Relaxed surfaces of SiScSb (P4/nmm)

Miller indices refer to the conventional cell with roughly a = 3.9 Å, c = 8.1 Å. A slab's termination, or an adsorbate's site, needn't be the most stable one. Unless it was free, the lattice is the bulk crystal's, which may come from another functional.

A (001) slab (4 Sb, 4 Sc and 4 Si atoms), relaxed in r2SCAN with the first 7 atoms held:
12
Lattice="5.2521 0 0 0 5.2521 0 0 0 23.8502" pbc="T T F"
Sb 3.939 2.626 6.374
Sc 3.939 0 7.659
Sc 1.313 2.626 7.659
Si 0 1.313 9.773
Si 2.626 1.313 9.773
Si 0 3.939 9.773
Si 2.626 3.939 9.773
Sc 1.313 0 11.873
Sc 3.939 2.626 11.909
Sb 3.939 0 13.6
Sb 1.313 2.626 13.6
Sb 1.313 0 15.029

A (001) slab with O added as an adsorbate (1 O, 4 Sb, 4 Sc and 4 Si atoms), relaxed in r2SCAN with the first 9 atoms held:
13
Lattice="5.2521 0 0 0 5.2521 0 0 0 23.8502" pbc="T T F"
Sb 1.313 0 6.299
Sb 3.939 0 7.731
Sb 1.313 2.626 7.731
Sc 1.313 0 9.43
Sc 3.939 2.626 9.43
Si 0 1.313 11.577
Si 2.626 1.313 11.577
Si 0 3.939 11.577
Si 2.626 3.939 11.577
Sc 1.118 2.914 13.933
Sc 4.227 5.057 13.933
O 0.753 4.692 14.479
Sb 3.669 2.356 14.911

A (001) slab with O added as an adsorbate (1 O, 4 Sb, 4 Sc and 4 Si atoms), relaxed in r2SCAN with the first 9 atoms held:
13
Lattice="5.2521 0 0 0 5.2521 0 0 0 23.8502" pbc="T T F"
Sb 1.313 0 6.299
Sb 3.939 0 7.731
Sb 1.313 2.626 7.731
Sc 1.313 0 9.43
Sc 3.939 2.626 9.43
Si 0 1.313 11.577
Si 2.626 1.313 11.577
Si 0 3.939 11.577
Si 2.626 3.939 11.577
Sc 4.074 0.095 13.761
Sc 1.218 2.491 13.761
O 5.237 1.329 14.792
Sb 3.8 2.765 15.462

A (001) slab (4 Sb, 4 Sc and 4 Si atoms), relaxed in r2SCAN with the first 9 atoms held:
12
Lattice="5.2521 0 0 0 5.2521 0 0 0 23.8502" pbc="T T F"
Sb 1.313 0 6.299
Sb 3.939 0 7.731
Sb 1.313 2.626 7.731
Sc 1.313 0 9.43
Sc 3.939 2.626 9.43
Si 0 1.313 11.577
Si 2.626 1.313 11.577
Si 0 3.939 11.577
Si 2.626 3.939 11.577
Sc 1.308 2.626 13.681
Sc 3.939 5.247 13.681
Sb 3.928 2.615 14.959
